Relaxed structures from a DFT study of these cases:
- W (Im-3m)
- pseudomorphic W on Rh(100)

They can include metastable forms and reference structures, such as a clean host or a free molecule. Learned potentials proposed many of the starting structures, and made any amorphous part.

Whole layers (Rh9W), relaxed in r2SCAN+rVV10 with the first 2 atoms held:
10
Lattice="2.6787 0 0 0 2.6787 0 0 0 37.2" pbc="T T F"
Rh 0 0 2
Rh 1.339 1.339 3.894
Rh 0 0 5.78
Rh 1.339 1.339 7.687
Rh 0 0 9.575
Rh 1.339 1.339 11.473
Rh 0 0 13.373
Rh 1.339 1.339 15.234
Rh 0 0 17.21
W 1.339 1.339 19.113

Whole layers (Rh9W), relaxed in PBEsol with the first 2 atoms held:
10
Lattice="2.673 0 0 0 2.673 0 0 0 37.1215" pbc="T T F"
Rh 0 0 1.996
Rh 1.337 1.337 3.886
Rh 0 0 5.767
Rh 1.337 1.337 7.669
Rh 0 0 9.554
Rh 1.337 1.337 11.446
Rh 0 0 13.341
Rh 1.337 1.337 15.198
Rh 0 0 17.163
W 1.337 1.337 19.064

Whole layers (Rh9W), relaxed in rev-vdW-DF2 with the first 2 atoms held:
10
Lattice="2.6953 0 0 0 2.6953 0 0 0 37.4306" pbc="T T F"
Rh 0 0 2.012
Rh 1.348 1.348 3.918
Rh 0 0 5.815
Rh 1.348 1.348 7.733
Rh 0 0 9.634
Rh 1.348 1.348 11.543
Rh 0 0 13.454
Rh 1.348 1.348 15.327
Rh 0 0 17.313
W 1.348 1.348 19.222

Whole layers (Rh9W), relaxed in RPBE with the first 2 atoms held:
10
Lattice="2.725 0 0 0 2.725 0 0 0 37.8443" pbc="T T F"
Rh 0 0 2.035
Rh 1.363 1.363 3.961
Rh 0 0 5.878
Rh 1.363 1.363 7.818
Rh 0 0 9.74
Rh 1.363 1.363 11.671
Rh 0 0 13.604
Rh 1.363 1.363 15.493
Rh 0 0 17.517
W 1.363 1.363 19.421

Whole layers (Rh9W2), relaxed in r2SCAN+rVV10 with the first 2 atoms held:
11
Lattice="2.6787 0 0 0 2.6787 0 0 0 37.2" pbc="T T F"
Rh 0 0 2
Rh 1.339 1.339 3.894
Rh 0 0 5.78
Rh 1.339 1.339 7.686
Rh 0 0 9.575
Rh 1.339 1.339 11.47
Rh 0 0 13.374
Rh 1.339 1.339 15.232
Rh 0 0 17.237
W 1.339 1.339 19.113
W 2.677 2.677 21.324

Whole layers (Rh9W2), relaxed in PBEsol with the first 2 atoms held:
11
Lattice="2.673 0 0 0 2.673 0 0 0 37.1215" pbc="T T F"
Rh 0 0 1.996
Rh 1.337 1.337 3.886
Rh 0 0 5.769
Rh 1.337 1.337 7.672
Rh 0 0 9.559
Rh 1.337 1.337 11.45
Rh 0 0 13.35
Rh 1.337 1.337 15.206
Rh 0.001 0.001 17.202
W 1.337 1.337 19.076
W 0 0 21.275

Whole layers (Rh9W2), relaxed in rev-vdW-DF2 with the first 2 atoms held:
11
Lattice="2.6953 0 0 0 2.6953 0 0 0 37.4306" pbc="T T F"
Rh 0 0 2.012
Rh 1.348 1.348 3.918
Rh 0 0 5.815
Rh 1.348 1.348 7.731
Rh 0 0 9.633
Rh 1.348 1.348 11.539
Rh 0 0 13.453
Rh 1.348 1.348 15.324
Rh 0 0 17.341
W 1.348 1.348 19.22
W 2.695 2.695 21.428

Whole layers (Rh9W2), relaxed in RPBE with the first 2 atoms held:
11
Lattice="2.725 0 0 0 2.725 0 0 0 37.8443" pbc="T T F"
Rh 0 0 2.035
Rh 1.363 1.363 3.961
Rh 0 0 5.877
Rh 1.363 1.363 7.816
Rh 0 0 9.738
Rh 1.363 1.363 11.666
Rh 0 0 13.602
Rh 1.363 1.363 15.49
Rh 0 0 17.543
W 1.363 1.363 19.424
W 2.725 2.725 21.638

Whole layers (Rh9W3), relaxed in r2SCAN+rVV10 with the first 2 atoms held:
12
Lattice="2.6787 0 0 0 2.6787 0 0 0 37.2" pbc="T T F"
Rh 0 0 2
Rh 1.339 1.339 3.894
Rh 0.001 0.001 5.781
Rh 1.341 1.341 7.687
Rh 0.003 0.003 9.575
Rh 1.343 1.343 11.471
Rh 0.004 0.004 13.375
Rh 1.344 1.344 15.236
Rh 0.006 0.006 17.228
W 1.346 1.346 19.131
W 0.007 0.007 21.371
W 1.346 1.346 23.604

Whole layers (Rh9W3), relaxed in PBEsol with the first 2 atoms held:
12
Lattice="2.673 0 0 0 2.673 0 0 0 37.1215" pbc="T T F"
Rh 0 0 1.996
Rh 1.337 1.337 3.886
Rh 0 0 5.767
Rh 1.337 1.337 7.667
Rh 0.001 0.001 9.553
Rh 1.337 1.337 11.443
Rh 0.001 0.001 13.342
Rh 1.338 1.338 15.199
Rh 0.001 0.001 17.18
W 1.338 1.338 19.085
W 0.001 0.001 21.314
W 1.338 1.338 23.534

Whole layers (Rh9W3), relaxed in rev-vdW-DF2 with the first 2 atoms held:
12
Lattice="2.6953 0 0 0 2.6953 0 0 0 37.4306" pbc="T T F"
Rh 0 0 2.012
Rh 1.348 1.348 3.918
Rh 2.695 2.695 5.815
Rh 1.347 1.347 7.731
Rh 2.694 2.694 9.632
Rh 1.346 1.346 11.538
Rh 2.694 2.694 13.453
Rh 1.346 1.346 15.325
Rh 2.692 2.692 17.328
W 1.344 1.344 19.237
W 2.692 2.692 21.472
W 1.344 1.344 23.702

Whole layers (Rh9W3), relaxed in RPBE with the first 2 atoms held:
12
Lattice="2.725 0 0 0 2.725 0 0 0 37.8443" pbc="T T F"
Rh 0 0 2.035
Rh 1.363 1.363 3.961
Rh 0 0 5.877
Rh 1.362 1.362 7.815
Rh 0 0 9.737
Rh 1.362 1.362 11.665
Rh 0 0 13.601
Rh 1.363 1.363 15.491
Rh 0.001 0.001 17.529
W 1.364 1.364 19.44
W 0.003 0.003 21.68
W 1.366 1.366 23.917

Whole layers (Rh9W), relaxed in r2SCAN+rVV10 with the first 2 atoms held:
10
Lattice="2.6787 0 0 0 2.6787 0 0 0 37.2" pbc="T T F"
Rh 0 0 2
Rh 1.339 1.339 3.894
Rh 0 0 5.778
Rh 1.339 1.339 7.682
Rh 0 0 9.58
Rh 1.339 1.339 11.475
Rh 0 0 13.342
Rh 1.339 1.339 15.323
W 0 0 17.243
Rh 1.339 1.339 19.082

Whole layers (Rh9W), relaxed in PBEsol with the first 2 atoms held:
10
Lattice="2.673 0 0 0 2.673 0 0 0 37.1215" pbc="T T F"
Rh 0 0 1.996
Rh 1.337 1.337 3.886
Rh 0 0 5.765
Rh 1.337 1.337 7.665
Rh 0 0 9.558
Rh 1.337 1.337 11.449
Rh 0 0 13.312
Rh 1.337 1.337 15.283
W 0 0 17.203
Rh 1.337 1.337 19.039

Whole layers (Rh9W), relaxed in rev-vdW-DF2 with the first 2 atoms held:
10
Lattice="2.6953 0 0 0 2.6953 0 0 0 37.4306" pbc="T T F"
Rh 0 0 2.012
Rh 1.348 1.348 3.918
Rh 0 0 5.813
Rh 1.348 1.348 7.729
Rh 0 0 9.637
Rh 1.348 1.348 11.544
Rh 0 0 13.423
Rh 1.348 1.348 15.414
W 0 0 17.34
Rh 1.348 1.348 19.186

Whole layers (Rh9W), relaxed in RPBE with the first 2 atoms held:
10
Lattice="2.725 0 0 0 2.725 0 0 0 37.8443" pbc="T T F"
Rh 0 0 2.035
Rh 1.363 1.363 3.961
Rh 0 0 5.875
Rh 1.363 1.363 7.814
Rh 0 0 9.743
Rh 1.363 1.363 11.672
Rh 0 0 13.569
Rh 1.363 1.363 15.593
W 0 0 17.522
Rh 1.363 1.363 19.375
